Relaxed point defects in NdCdAsO (P4/nmm)

Each is one defect in a periodic cell, named by the atoms that it adds and removes. Nearby atoms may have rearranged, and its site needn't be the most stable one. Unless it was free, the lattice is the bulk crystal's, which may come from another functional.

As in place of one Nd atom (As17Cd16Nd15O16, charge -5, atomic moments summing to 0.5 μB), loosely relaxed in r2SCAN:
64
Lattice="-8.3501 -8.3501 0 8.3501 -8.3501 0 0 -8.3501 9.26" pbc="T T T"
O -3.169 -13.545 0.13
O -5.207 -11.523 0.125
O -1.092 -11.43 0.06
O 3.143 -11.441 0.127
O -3.101 -9.429 0.057
O 5.183 -9.421 0.125
O 3.125 -7.304 0.052
O -3.099 -5.186 0.051
O -1.091 -3.183 0.056
Nd 1.025 -11.502 1.125
Nd -3.158 -7.304 1.1
Nd 1.002 -7.305 1.084
Nd 5.251 -7.304 1.139
Nd 1.023 -3.111 1.126
Nd -3.124 -11.479 1.222
Nd 5.23 -11.488 1.219
As 0.829 -15.643 1.553
As -0.633 -17.379 2.502
As -0.642 -13.924 2.514
As 3.253 -13.468 2.847
As -5.107 -9.487 2.842
As -5.258 -13.597 2.875
As 3.055 -9.353 2.855
As -1.027 -9.314 2.87
As -1.033 -5.277 2.884
Cd 5.379 -9.414 4.293
Cd -1.126 -11.598 4.425
Cd 3.142 -15.665 4.472
Cd -3.012 -13.496 4.481
Cd 7.171 -11.377 4.543
Cd 1.056 -17.762 4.566
Cd 1.095 -13.543 4.559
Cd -5.194 -15.659 4.688
Cd -1.01 -15.628 4.658
Cd -7.338 -13.556 4.674
Cd 5.222 -13.519 4.718
Cd -5.181 -11.516 4.717
Cd 3.207 -11.406 4.727
Cd -3.111 -9.471 4.704
Cd 1.007 -9.395 4.694
Cd -1.066 -7.302 4.764
As -3.078 -15.684 6.34
As 0.943 -19.776 6.372
As 1.122 -15.651 6.399
As 5.113 -15.675 6.407
As 0.936 -11.533 6.36
As 1.064 -7.297 6.492
As 5.084 -11.583 6.662
As -3.276 -11.395 6.655
Nd -1.097 -17.779 8.12
Nd -1.094 -13.532 8.117
Nd -1.072 -21.905 8.181
Nd -5.224 -17.76 8.183
Nd 3.159 -17.777 8.218
Nd -5.227 -13.551 8.185
Nd 3.163 -13.537 8.214
Nd -1.067 -9.407 8.179
O 6.972 -15.656 8.948
O 1.037 -21.591 8.975
O -4.913 -15.657 8.98
O 1.039 -9.722 8.974
O -1.069 -15.655 9.21
O 0.999 -17.741 9.25
O 1.002 -13.57 9.252

Nd in place of one O atom (As16Cd16Nd17O15, charge +3), loosely relaxed in r2SCAN:
64
Lattice="-8.3501 -8.3501 0 8.3501 -8.3501 0 0 -8.3501 9.26" pbc="T T T"
O -0.748 -15.657 0.043
O -3.083 -9.554 0.042
O 1.082 -9.381 0.017
O 5.302 -9.302 0.003
O -1.019 -7.306 0.002
O 5.303 -5.31 0.001
O 1.083 -5.23 0.016
O -3.085 -5.059 0.041
O 3.231 -11.245 0.14
O 3.176 -7.307 0.076
O 3.232 -3.367 0.136
Nd -3.062 -7.306 0.959
Nd 1.109 -11.501 1.114
Nd 1.11 -3.112 1.114
Nd -3.021 -11.605 1.236
Nd 5.329 -11.358 1.235
Nd 1.065 -7.306 1.152
Nd 5.277 -7.305 1.201
Nd 0.674 -15.654 1.913
As 3.069 -13.646 2.741
As -1.071 -9.559 2.66
As -5.28 -9.319 2.737
As -1.074 -5.057 2.66
As -1.043 -17.741 2.861
As -1.045 -13.572 2.865
As -5.12 -13.682 2.951
As 3.228 -9.281 2.95
Cd -1.337 -7.307 3.98
Cd 0.983 -5.136 4.45
Cd 5.168 -13.57 4.499
Cd -5.18 -11.485 4.514
Cd 3.17 -11.479 4.514
Cd 0.984 -9.481 4.453
Cd -3.182 -9.394 4.496
Cd -1.033 -19.797 4.601
Cd -1.033 -11.517 4.603
Cd 1.064 -17.735 4.683
Cd 3.086 -15.657 4.702
Cd 1.063 -13.58 4.688
Cd -3.154 -17.514 4.872
Cd -5.421 -15.657 4.923
Cd -1.15 -15.658 4.852
Cd -3.154 -13.8 4.877
As 0.322 -7.308 5.923
As 5.244 -15.657 6.31
As 5.308 -11.555 6.34
As -3.041 -11.405 6.339
As 1.103 -19.831 6.375
As 1.105 -11.483 6.379
As 0.998 -15.66 6.499
As -3.894 -15.658 7.223
Nd -4.915 -18.382 7.966
Nd -4.916 -12.925 7.966
Nd -1.06 -21.89 8.101
Nd 3.172 -17.614 8.145
Nd 3.173 -13.701 8.145
Nd -1.063 -9.423 8.101
Nd -0.976 -17.795 8.175
Nd -6.703 -15.657 8.234
Nd -0.977 -13.517 8.176
O 1.285 -21.93 9.056
O -7.066 -17.736 9.053
O -0.961 -19.906 9.252
O -0.961 -11.407 9.252

Nd in place of one O atom (As16Cd16Nd17O15, charge +5), relaxed in r2SCAN:
64
Lattice="-8.3501 -8.3501 0 8.3501 -8.3501 0 0 -8.3501 9.26" pbc="T T T"
O -3.004 -13.668 0.011
O -0.952 -11.561 0.02
O -3.108 -9.47 -0.001
O 1.111 -9.391 0.002
O 5.346 -9.295 0.01
O 1.111 -5.221 0.002
O -3.109 -5.142 -0.001
O -0.953 -3.051 0.019
O -0.601 -15.656 0.084
O 3.273 -11.278 0.061
O 3.198 -7.306 0.059
O 3.273 -3.334 0.062
Nd 1.163 -11.469 1.084
Nd -2.941 -7.306 1.063
Nd 1.097 -7.306 1.139
Nd 1.162 -3.143 1.083
Nd -3.014 -11.582 1.2
Nd 5.337 -11.38 1.201
Nd 5.244 -7.307 1.199
Nd 0.595 -15.656 2.083
As 2.978 -13.672 2.704
As -1.085 -9.499 2.675
As -5.368 -9.293 2.703
As -1.085 -5.116 2.674
As -5.177 -13.617 2.872
As 3.174 -9.351 2.868
As -1.22 -17.675 3.074
As -1.223 -13.638 3.076
Cd -1.274 -7.306 4.197
Cd 5.124 -13.602 4.43
Cd -3.226 -9.362 4.429
Cd 3.088 -11.543 4.489
Cd -5.262 -11.42 4.489
Cd 0.987 -9.468 4.457
Cd 0.986 -5.149 4.456
Cd 7.297 -11.523 4.633
Cd -1.054 -11.44 4.634
Cd 1.011 -17.742 4.736
Cd 3.053 -15.657 4.687
Cd 1.009 -13.571 4.738
Cd 2.987 -7.308 4.731
Cd -3.282 -17.728 4.834
Cd -3.283 -13.585 4.837
Cd -1.251 -15.658 5.058
As 0.56 -7.308 6.037
As 5.206 -15.655 6.302
As 5.254 -11.659 6.345
As -3.097 -11.302 6.346
As 1.071 -19.843 6.387
As 1.071 -11.472 6.389
As 0.973 -15.657 6.521
As -3.565 -15.655 6.8
Nd -4.901 -18.36 7.893
Nd -4.903 -12.954 7.894
Nd -1.012 -21.896 8.102
Nd 3.217 -17.614 8.121
Nd 3.218 -13.697 8.121
Nd -1.011 -9.416 8.102
Nd -0.944 -17.804 8.182
Nd -0.945 -13.509 8.182
Nd -6.589 -15.657 8.434
O 1.31 -21.889 9.029
O -7.039 -17.776 9.027
O -0.987 -15.656 9.248

Nd in place of one O atom (As16Cd16Nd17O15, charge +4, atomic moments summing to 0.5 μB), loosely relaxed in r2SCAN:
64
Lattice="-8.3501 -8.3501 0 8.3501 -8.3501 0 0 -8.3501 9.26" pbc="T T T"
O -3.015 -13.651 0.001
O -0.972 -11.539 0.002
O 3.26 -11.323 0.031
O 5.335 -9.314 0.001
O 3.194 -7.307 0.032
O 3.261 -3.291 0.029
O -0.972 -3.074 0.003
O -0.672 -15.658 0.157
Nd -3.013 -7.306 1.036
Nd 1.142 -11.468 1.072
Nd 1.084 -7.306 1.116
Nd 1.144 -3.145 1.07
Nd -3.029 -11.556 1.174
Nd 5.321 -11.407 1.174
Nd 5.248 -7.307 1.168
Nd 0.516 -15.653 2.193
As 2.973 -13.675 2.709
As -1.079 -9.479 2.708
As -5.375 -9.288 2.706
As -1.081 -5.136 2.707
As -5.167 -13.588 2.821
As 3.181 -9.376 2.823
As -1.217 -17.73 3.056
As -1.215 -13.578 3.056
Cd -1.197 -7.307 4.316
Cd 5.131 -13.613 4.435
Cd -3.22 -9.351 4.434
Cd 3.1 -11.545 4.485
Cd -5.248 -11.419 4.483
Cd 1.019 -9.455 4.459
Cd 1.02 -5.158 4.453
Cd 3.075 -7.306 4.619
Cd 1.011 -17.768 4.738
Cd 3.072 -15.656 4.691
Cd 1.009 -13.545 4.742
Cd 7.292 -11.553 4.675
Cd -1.06 -11.408 4.677
Cd -3.266 -17.755 4.814
Cd -3.265 -13.559 4.816
Cd -1.247 -15.657 5.036
As 0.766 -7.303 6.09
As 5.238 -15.659 6.323
As 1.085 -19.852 6.391
As 5.219 -11.646 6.371
As 1.084 -11.462 6.395
As -3.132 -11.318 6.372
As 1.004 -15.66 6.49
As -3.431 -15.658 6.698
Nd -4.925 -18.249 7.912
Nd -4.927 -13.066 7.914
Nd -1.018 -21.877 8.097
Nd 3.215 -17.647 8.114
Nd 3.217 -13.668 8.113
Nd -1.019 -9.437 8.096
Nd -0.961 -17.784 8.166
Nd -0.961 -13.528 8.166
Nd -6.684 -15.658 8.641
O 1.234 -21.828 9.04
O 1.235 -9.489 9.035
O -3.085 -17.823 9.245
O 1.107 -17.739 9.247
O -0.992 -15.656 9.235
O 1.108 -13.574 9.245
O -3.085 -13.49 9.244

Nd in place of one O atom (As16Cd16Nd17O15, charge +2, atomic moments summing to 0.4 μB), relaxed in r2SCAN:
64
Lattice="-8.3501 -8.3501 0 8.3501 -8.3501 0 0 -8.3501 9.26" pbc="T T T"
O -0.758 -15.657 0.022
O 1.067 -9.377 0.026
O 5.293 -9.302 0.012
O -1.058 -7.307 0.018
O 5.293 -5.312 0.011
O 1.067 -5.236 0.025
O 3.223 -11.255 0.135
O -3.099 -9.548 0.058
O 3.164 -7.306 0.102
O -3.1 -5.065 0.058
O 3.224 -3.359 0.133
Nd -3.183 -7.307 0.991
Nd 1.097 -11.516 1.106
Nd 1.098 -3.097 1.104
Nd -3.032 -11.609 1.245
Nd 5.317 -11.355 1.246
Nd 1.038 -7.307 1.154
Nd 5.301 -7.307 1.213
Nd 0.818 -15.655 1.839
As -1.078 -9.6 2.665
As -1.078 -5.013 2.664
As -0.986 -17.745 2.809
As -0.984 -13.564 2.81
As 3.108 -13.628 2.76
As -5.24 -9.337 2.759
As -5.118 -13.674 2.948
As 3.23 -9.285 2.951
Cd -1.333 -7.307 3.876
Cd -5.153 -11.491 4.543
Cd 3.196 -11.473 4.542
Cd 0.978 -9.5 4.472
Cd 0.978 -5.111 4.47
Cd -1.036 -19.751 4.608
Cd 5.202 -13.57 4.554
Cd -1.035 -11.563 4.611
Cd -3.148 -9.396 4.554
Cd 1.091 -17.738 4.686
Cd -1.096 -15.656 4.717
Cd 3.103 -15.658 4.694
Cd 1.092 -13.577 4.689
Cd -3.153 -17.468 4.878
Cd -3.153 -13.843 4.879
Cd 2.875 -7.305 4.9
As 0.229 -7.305 5.894
As 5.239 -15.658 6.347
As 1.109 -19.83 6.395
As 1.109 -11.485 6.397
As 5.326 -11.525 6.367
As -3.023 -11.439 6.37
As 0.979 -15.659 6.498
As -3.861 -15.656 7.131
Nd -4.914 -18.35 7.984
Nd -4.916 -12.964 7.985
Nd -1.066 -21.895 8.109
Nd -1.066 -9.419 8.11
Nd -1.002 -17.773 8.195
Nd 3.16 -17.609 8.165
Nd -6.691 -15.658 8.177
Nd 3.16 -13.705 8.164
Nd -1.003 -13.541 8.195
O 1.256 -21.938 9.025
O -7.093 -17.728 9.023
O -0.974 -19.902 9.256
O -0.975 -11.412 9.257

Nd in place of one As atom (As15Cd16Nd17O16, charge +2), loosely relaxed in r2SCAN:
64
Lattice="-8.3501 -8.3501 0 8.3501 -8.3501 0 0 -8.3501 9.26" pbc="T T T"
O -1.029 -15.655 0.045
O -3.081 -13.542 0.031
O 1.044 -13.548 0.029
O -5.192 -11.475 0.014
O -1.076 -11.484 0.003
O 3.161 -11.485 0.011
O -7.306 -9.41 0.032
O -3.186 -9.421 0.029
O 5.272 -9.419 0.032
O -5.234 -7.305 0.028
O -3.183 -5.191 0.03
O -1.072 -3.126 0.007
Nd 1.041 -11.405 1.03
Nd 1.042 -3.197 1.038
Nd -3.124 -7.305 1.08
Nd 5.215 -7.305 1.094
Nd 1.047 -15.653 1.204
Nd -3.129 -11.482 1.221
Nd 5.221 -11.479 1.219
Nd 1.013 -7.298 1.51
As -5.29 -13.598 2.731
As -0.975 -9.361 2.731
As 3.062 -9.361 2.728
As -0.979 -5.248 2.734
As -1.059 -17.699 2.839
As -1.06 -13.613 2.838
As 3.151 -13.655 2.854
As -5.206 -9.314 2.851
Cd -3.139 -13.645 4.541
Cd -1.02 -11.502 4.537
Cd 3.111 -11.518 4.516
Cd 7.328 -11.459 4.54
Cd -5.239 -11.447 4.521
Cd -3.124 -9.303 4.547
Cd 5.209 -9.317 4.539
Cd 1.04 -17.587 4.641
Cd 1.04 -13.728 4.635
Cd 5.227 -13.665 4.559
Cd -0.976 -7.308 4.594
Cd 3.078 -7.304 4.594
Cd -7.303 -13.525 4.658
Cd 1.052 -9.437 4.657
Cd -0.958 -15.657 5.055
Cd 3.039 -15.66 5.087
As -3.133 -11.479 6.296
As 5.214 -11.483 6.296
As 1.051 -19.744 6.378
As -3.334 -15.657 6.431
As 5.446 -15.664 6.443
As 1.051 -11.572 6.376
As 1.053 -7.305 6.429
Nd 1.048 -15.662 7.705
Nd -1.308 -17.922 8.044
Nd 3.399 -17.926 8.047
Nd -1.302 -13.388 8.051
Nd 3.392 -13.385 8.052
Nd -1.003 -21.952 8.162
Nd -5.261 -17.711 8.156
Nd -5.258 -13.599 8.156
Nd -1.001 -9.359 8.164
O 1.038 -17.624 8.926
O 3.1 -15.657 8.929
O 1.038 -13.698 8.933
O -1.016 -15.657 8.959

Nd in place of one As atom (As15Cd16Nd17O16, charge +4), loosely relaxed in r2SCAN:
64
Lattice="-8.3501 -8.3501 0 8.3501 -8.3501 0 0 -8.3501 9.26" pbc="T T T"
O -3.1 -13.544 0.045
O -1.073 -11.519 0.044
O 5.25 -9.419 0.045
O 7.291 -7.307 0.009
O -1.073 -3.094 0.045
O 3.158 -11.521 0.062
O -5.192 -11.443 0.062
O -3.16 -9.428 0.061
O -3.16 -5.185 0.061
Nd 1.04 -15.657 1.133
Nd 1.036 -11.473 1.088
Nd -3.113 -7.307 1.086
Nd 5.194 -7.307 1.072
Nd 1.036 -3.14 1.089
Nd -3.126 -11.487 1.255
Nd 5.223 -11.476 1.254
Nd 0.976 -7.305 1.512
As -1.022 -17.748 2.822
As -5.266 -13.626 2.767
As -1.02 -13.562 2.821
As 3.099 -13.593 2.809
As -5.255 -9.37 2.809
As -0.999 -9.355 2.775
As 3.081 -9.337 2.766
As -1.001 -5.254 2.773
Cd -5.248 -11.484 4.549
Cd 3.104 -11.478 4.55
Cd -3.141 -9.363 4.549
Cd -0.946 -15.655 4.603
Cd 3.04 -15.656 4.615
Cd -3.128 -13.599 4.556
Cd 5.211 -13.6 4.551
Cd -1.012 -11.479 4.59
Cd 7.34 -11.481 4.588
Cd 5.221 -9.361 4.555
Cd 1.047 -17.648 4.655
Cd -5.186 -15.656 4.68
Cd 1.047 -13.662 4.652
Cd -7.302 -13.565 4.653
Cd 1.049 -9.397 4.656
Cd -1.064 -7.306 4.675
As -3.138 -11.482 6.33
As 5.215 -11.48 6.329
As 1.054 -19.756 6.401
As -2.993 -15.654 6.42
As 5.127 -15.66 6.41
As 1.056 -11.557 6.401
As 1.058 -7.305 6.448
Nd 1.068 -15.655 7.708
Nd -1.271 -17.96 8.102
Nd 3.357 -17.995 8.099
Nd -1.271 -13.352 8.101
Nd 3.357 -13.32 8.098
Nd -1.028 -21.939 8.154
Nd -5.232 -17.725 8.165
Nd -5.233 -13.587 8.164
Nd -1.027 -9.375 8.153
O 1.039 -17.632 8.927
O 3.018 -15.657 8.895
O 1.039 -13.68 8.927
O -0.921 -15.656 8.987
O 1.041 -21.907 9.255
O -5.193 -15.656 9.253
O 1.041 -9.406 9.256

Nd in place of one As atom (As15Cd16Nd17O16, charge -2, atomic moments summing to 1.2 μB), loosely relaxed in r2SCAN:
64
Lattice="-8.3501 -8.3501 0 8.3501 -8.3501 0 0 -8.3501 9.26" pbc="T T T"
O -1.032 -15.656 0.062
O 1.042 -13.593 0.052
O -7.308 -9.369 0.053
O -5.239 -7.307 0.052
Nd 1.031 -11.436 1.053
Nd -3.089 -7.305 1.053
Nd 5.161 -7.31 1.058
Nd 1.037 -3.176 1.054
Nd -3.138 -11.491 1.174
Nd 5.215 -11.475 1.175
Nd 1.039 -15.656 1.265
Nd 1.02 -7.309 1.331
As -5.231 -13.597 2.718
As -1.037 -9.388 2.712
As 3.108 -9.381 2.717
As -1.016 -5.214 2.713
As -1.056 -17.767 2.801
As 3.13 -13.584 2.821
As -1.031 -13.536 2.807
As -5.234 -9.415 2.804
Cd -3.083 -13.641 4.527
Cd 5.215 -13.627 4.515
Cd -5.258 -11.47 4.548
Cd 3.069 -11.519 4.549
Cd 1.05 -9.365 4.544
Cd -3.177 -9.307 4.517
Cd 5.242 -9.341 4.528
Cd -0.988 -7.305 4.53
Cd -0.963 -19.793 4.574
Cd -0.989 -11.484 4.566
Cd 3.109 -7.307 4.558
Cd 1.054 -5.239 4.555
Cd 1.099 -17.607 4.971
Cd 1.004 -13.686 5.01
Cd -0.907 -15.693 5.058
Cd 3.008 -15.595 5.1
As -3.129 -11.478 6.31
As 5.22 -11.489 6.308
As 1.067 -19.993 6.435
As -3.316 -15.659 6.425
As 5.439 -15.656 6.402
As 1.055 -11.29 6.437
As 1.049 -7.301 6.401
Nd 1.034 -15.665 7.545
Nd -1.218 -17.909 8.037
Nd 3.288 -17.911 8.043
Nd -1.212 -13.406 8.035
Nd 3.287 -13.41 8.042
Nd -0.999 -21.972 8.156
Nd -5.267 -17.7 8.155
Nd -5.265 -13.613 8.156
Nd -0.997 -9.342 8.155
O 1.033 -17.711 9.028
O -1.016 -15.657 9.03
O 3.099 -15.661 9.029
O 1.036 -13.609 9.021
O -3.103 -21.912 9.235
O -1.063 -19.861 9.236
O -5.211 -19.803 9.244
O 5.247 -17.757 9.233
O -1.059 -11.454 9.238
O 3.139 -19.865 9.252
O -3.166 -17.758 9.257
O -3.161 -13.556 9.257

Nd in place of one As atom (As15Cd16Nd17O16, charge -4, atomic moments summing to 1.1 μB), loosely relaxed in r2SCAN:
64
Lattice="-8.3501 -8.3501 0 8.3501 -8.3501 0 0 -8.3501 9.26" pbc="T T T"
O -5.221 -11.452 0.023
O 3.13 -11.511 0.024
O -3.174 -9.407 0.008
O -3.172 -5.208 0.011
O -1.029 -15.657 0.102
O 1.029 -13.589 0.107
O -7.32 -9.375 0.104
O -5.233 -7.307 0.118
Nd 1.007 -11.423 1.053
Nd -3.068 -7.309 1.07
Nd 5.156 -7.306 1.057
Nd 1.006 -3.19 1.054
Nd -3.12 -11.497 1.181
Nd 5.231 -11.466 1.181
Nd 1.04 -15.658 1.291
Nd 0.966 -7.308 1.482
As -1.054 -9.454 2.582
As -1.056 -5.165 2.583
As -5.21 -13.577 2.675
As 3.147 -9.381 2.674
As -1.035 -17.809 2.843
As 3.139 -13.58 2.841
As -1.04 -13.517 2.844
As -5.2 -9.38 2.843
Cd -0.897 -7.307 4.43
Cd -3.095 -17.661 4.55
Cd -3.107 -13.642 4.549
Cd 5.231 -13.615 4.523
Cd -5.286 -11.457 4.536
Cd 3.072 -11.495 4.529
Cd -3.108 -9.356 4.523
Cd 1.032 -9.332 4.478
Cd 3.062 -7.305 4.522
Cd 1.028 -5.276 4.481
Cd -1.014 -19.845 4.624
Cd -1.006 -11.478 4.621
Cd 1.024 -17.617 5.084
Cd 1.055 -13.692 5.086
Cd 3.026 -15.67 5.179
Cd -0.927 -15.637 5.215
As 5.526 -15.66 6.331
As 1.062 -20.059 6.431
As -3.188 -11.507 6.358
As 5.159 -11.458 6.354
As 1.066 -11.248 6.425
As -3.381 -15.653 6.466
As 1.098 -7.303 6.523
Nd 1.049 -15.656 7.707
Nd -1.232 -17.909 8.04
Nd -1.232 -13.408 8.039
Nd 3.297 -13.388 8.047
Nd -0.969 -21.999 8.14
Nd 3.299 -17.925 8.05
Nd -0.968 -9.315 8.14
Nd -5.274 -17.693 8.196
Nd -5.274 -13.62 8.199
O 1.035 -17.727 8.994
O -1.018 -15.658 8.998
O 3.141 -15.656 9.005
O 1.034 -13.583 8.992
O -1.064 -19.893 9.192
O 5.269 -17.736 9.219
O 5.266 -13.576 9.217
O -1.064 -11.422 9.189

Nd in place of one As atom (As15Cd16Nd17O16, charge +3, atomic moments summing to 0.5 μB), loosely relaxed in r2SCAN:
64
Lattice="-8.3501 -8.3501 0 8.3501 -8.3501 0 0 -8.3501 9.26" pbc="T T T"
O -1.044 -15.656 0.03
O 1.043 -13.553 0.016
O -3.089 -13.54 0.035
O -5.191 -11.46 0.035
O -1.075 -11.498 0.021
O 3.161 -11.502 0.034
O -3.173 -9.423 0.047
O 5.262 -9.422 0.035
O -5.215 -7.306 0.016
O -3.171 -5.189 0.046
O -1.073 -3.113 0.022
O 1.043 -1.059 0.017
Nd 1.039 -11.43 1.05
Nd -3.119 -7.306 1.086
Nd 5.194 -7.306 1.073
Nd 1.04 -3.178 1.055
Nd 1.041 -15.655 1.175
Nd -3.127 -11.484 1.232
Nd 5.224 -11.479 1.232
Nd 0.984 -7.301 1.516
As -5.279 -13.616 2.748
As 3.066 -9.349 2.745
As -1.037 -17.715 2.839
As -1.042 -13.598 2.838
As 3.124 -13.636 2.843
As -0.991 -9.358 2.754
As -5.228 -9.328 2.845
As -0.99 -5.251 2.751
Cd -3.138 -13.624 4.546
Cd -5.244 -11.467 4.53
Cd 3.105 -11.497 4.527
Cd 5.21 -9.338 4.539
Cd -5.231 -15.656 4.649
Cd 5.223 -13.63 4.552
Cd -1.015 -11.492 4.559
Cd 7.334 -11.469 4.561
Cd -3.127 -9.332 4.551
Cd -1.016 -7.305 4.642
Cd 1.043 -17.627 4.663
Cd 1.042 -13.685 4.657
Cd -7.302 -13.547 4.655
Cd 1.049 -9.414 4.656
Cd -0.946 -15.656 4.836
Cd 3.034 -15.656 4.863
As -3.136 -11.483 6.308
As 5.214 -11.478 6.307
As 1.05 -19.76 6.392
As -3.181 -15.659 6.433
As 5.307 -15.656 6.435
As 1.052 -11.554 6.391
As 1.054 -7.305 6.441
Nd 1.064 -15.659 7.699
Nd 3.382 -17.962 8.065
Nd -1.293 -17.939 8.068
Nd -1.292 -13.373 8.069
Nd 3.38 -13.351 8.066
Nd -1.012 -21.946 8.157
Nd -5.248 -17.717 8.161
Nd -5.248 -13.595 8.16
Nd -1.012 -9.366 8.157
O 1.04 -17.629 8.923
O 3.073 -15.656 8.899
O 1.04 -13.689 8.927
O -0.967 -15.656 8.967

Nd in place of one As atom (As15Cd16Nd17O16, charge +1, atomic moments summing to 0.6 μB), loosely relaxed in r2SCAN:
64
Lattice="-8.3501 -8.3501 0 8.3501 -8.3501 0 0 -8.3501 9.26" pbc="T T T"
O -1.031 -15.656 0.038
O 1.043 -13.557 0.026
O -3.085 -13.543 0.028
O -5.195 -11.469 0.015
O -1.066 -11.486 0.004
O 3.156 -11.494 0.016
O -7.307 -9.406 0.026
O -3.179 -9.407 0.029
O 5.265 -9.42 0.028
O -5.239 -7.306 0.034
O -3.179 -5.206 0.03
O -1.066 -3.126 0.004
Nd 1.04 -11.408 1.041
Nd 1.039 -3.204 1.041
Nd -3.125 -7.307 1.093
Nd 5.196 -7.307 1.093
Nd 1.039 -15.656 1.202
Nd -3.126 -11.481 1.207
Nd 5.224 -11.481 1.207
Nd 0.997 -7.305 1.403
As -5.286 -13.592 2.738
As -0.98 -9.363 2.748
As 3.064 -9.364 2.736
As -0.983 -5.246 2.748
As -1.077 -17.723 2.81
As -1.078 -13.591 2.812
As 3.157 -13.634 2.837
As -5.195 -9.329 2.835
Cd 3.12 -11.517 4.53
Cd -5.231 -11.442 4.532
Cd 5.217 -9.322 4.547
Cd 1.024 -17.583 4.608
Cd 1.024 -13.729 4.605
Cd 5.227 -13.651 4.566
Cd -3.134 -13.637 4.55
Cd -1.025 -11.508 4.551
Cd 7.325 -11.453 4.551
Cd -3.124 -9.314 4.56
Cd -0.976 -7.306 4.598
Cd 3.081 -7.303 4.58
Cd -7.301 -13.521 4.655
Cd 1.053 -9.439 4.655
Cd -0.971 -15.656 5.049
Cd 3.051 -15.656 5.023
As -3.132 -11.48 6.317
As 5.218 -11.483 6.316
As 1.058 -19.729 6.377
As -3.332 -15.656 6.43
As 5.436 -15.661 6.442
As 1.058 -11.585 6.375
As 1.06 -7.305 6.422
Nd 1.058 -15.657 7.557
Nd -1.256 -17.89 8.064
Nd 3.35 -17.895 8.07
Nd -1.256 -13.423 8.066
Nd 3.35 -13.419 8.071
Nd -1.008 -21.949 8.169
Nd -5.251 -17.715 8.165
Nd -5.251 -13.598 8.165
Nd -1.008 -9.364 8.17
O 1.039 -17.629 8.983
O -0.996 -15.657 9.024
O 3.109 -15.657 8.986
O 1.04 -13.686 8.985

Nd in place of one As atom (As15Cd16Nd17O16, charge -1, atomic moments summing to 0.6 μB), relaxed in r2SCAN:
64
Lattice="-8.3501 -8.3501 0 8.3501 -8.3501 0 0 -8.3501 9.26" pbc="T T T"
O 1.038 -13.584 0.023
O -1.082 -11.553 0.046
O 5.282 -9.458 0.023
O -3.197 -9.435 0.005
O -1.036 -15.658 0.056
O 3.169 -11.564 0.057
O -7.31 -9.376 0.065
O -5.241 -7.307 0.054
Nd 1.038 -11.485 1.123
Nd -3.114 -7.339 1.073
Nd 5.183 -7.34 1.088
Nd 1.046 -3.193 1.053
Nd -3.189 -11.551 1.187
Nd 5.284 -11.562 1.195
Nd 1.024 -7.337 1.216
Nd 1.038 -15.647 1.253
As -1.125 -17.801 2.712
As -5.149 -9.451 2.702
As 3.113 -9.351 2.734
As -1.046 -9.35 2.738
As -5.293 -13.568 2.76
As 3.145 -13.567 2.835
As -0.945 -5.221 2.759
As -1.025 -13.551 2.86
Cd -3.106 -17.665 4.545
Cd 1.051 -17.443 4.46
Cd -3.134 -13.592 4.54
Cd 5.252 -13.583 4.518
Cd -3.184 -9.287 4.543
Cd 1.045 -9.298 4.521
Cd -0.979 -19.724 4.596
Cd -0.992 -11.458 4.573
Cd 3.074 -11.488 4.561
Cd -5.255 -11.383 4.581
Cd -1.005 -7.27 4.597
Cd 3.091 -7.268 4.576
Cd -7.299 -13.447 4.691
Cd 3.013 -15.5 4.918
Cd -0.95 -15.569 4.973
Cd 1.003 -13.62 5.2
As -3.124 -11.483 6.333
As 5.227 -11.495 6.322
As 1.068 -19.599 6.439
As -3.318 -15.667 6.416
As 5.366 -15.659 6.411
As 1.057 -11.171 6.424
As 1.043 -7.186 6.412
Nd 1.068 -15.954 7.351
Nd -1.152 -13.5 8.027
Nd 3.245 -13.501 8.03
Nd -1.242 -17.973 8.118
Nd 3.346 -17.989 8.133
Nd -1.031 -21.977 8.177
Nd -5.269 -17.726 8.166
Nd -5.239 -13.627 8.171
Nd -0.993 -9.375 8.176
O -0.979 -15.73 8.991
O 3.089 -15.737 8.999
O 1.049 -13.754 8.978
O 1.039 -17.74 9.166
O -1.016 -11.518 9.215
O 3.113 -11.512 9.212
O -3.124 -13.614 9.253
O 5.215 -13.61 9.255

Nd in place of one As atom (As15Cd16Nd17O16, charge -3, atomic moments summing to 0.7 μB), loosely relaxed in r2SCAN:
64
Lattice="-8.3501 -8.3501 0 8.3501 -8.3501 0 0 -8.3501 9.26" pbc="T T T"
O -1.021 -15.65 0.044
O -3.077 -13.564 0.001
O 1.043 -13.603 0.031
O 3.139 -11.533 0.005
O -7.321 -9.352 0.036
O -3.192 -9.396 0.012
O -5.254 -7.31 0.04
O -1.051 -3.077 0.001
Nd 1.02 -11.453 1.06
Nd -3.112 -7.284 1.061
Nd 5.187 -7.326 1.078
Nd 1.055 -3.152 1.067
Nd -3.133 -11.488 1.191
Nd 5.216 -11.481 1.193
Nd 1.038 -15.652 1.27
Nd 1.023 -7.301 1.281
As -1.181 -17.719 2.73
As -5.171 -13.672 2.699
As 3.258 -13.616 2.733
As -0.988 -13.413 2.724
As -5.286 -9.538 2.715
As 3.016 -9.432 2.695
As -1.091 -9.306 2.695
As -0.93 -5.163 2.687
Cd 5.369 -13.5 4.462
Cd -5.131 -11.622 4.494
Cd -1.1 -11.335 4.521
Cd 5.07 -9.469 4.475
Cd -3.376 -9.159 4.537
Cd -0.998 -7.294 4.532
Cd 1.057 -5.226 4.543
Cd -0.817 -19.562 4.643
Cd -2.855 -13.791 4.592
Cd 2.908 -11.755 4.618
Cd 1.049 -9.38 4.555
Cd 3.117 -7.308 4.558
Cd 1.732 -17.521 5.118
Cd -0.827 -16.347 5.144
Cd 2.909 -14.978 5.148
Cd 0.356 -13.798 5.131
As -3.128 -11.466 6.306
As 5.219 -11.487 6.301
As 1.149 -20.003 6.422
As -3.311 -15.721 6.41
As 5.404 -15.584 6.374
As 0.982 -11.303 6.435
As 1.039 -7.308 6.385
Nd 1.043 -15.658 7.532
Nd -0.997 -21.971 8.142
Nd -1.234 -17.901 8.091
Nd 3.294 -17.927 8.082
Nd -5.268 -17.7 8.15
Nd -5.261 -13.616 8.144
Nd -1.202 -13.379 8.085
Nd 3.32 -13.415 8.088
Nd -1.001 -9.34 8.141
O 1.018 -17.713 9.013
O 3.107 -15.676 9.009
O -1.017 -15.643 9.016
O 1.054 -13.608 9.007
O -1.063 -19.87 9.226
O -5.207 -19.798 9.231
O 5.249 -17.765 9.234
O -3.171 -13.564 9.236
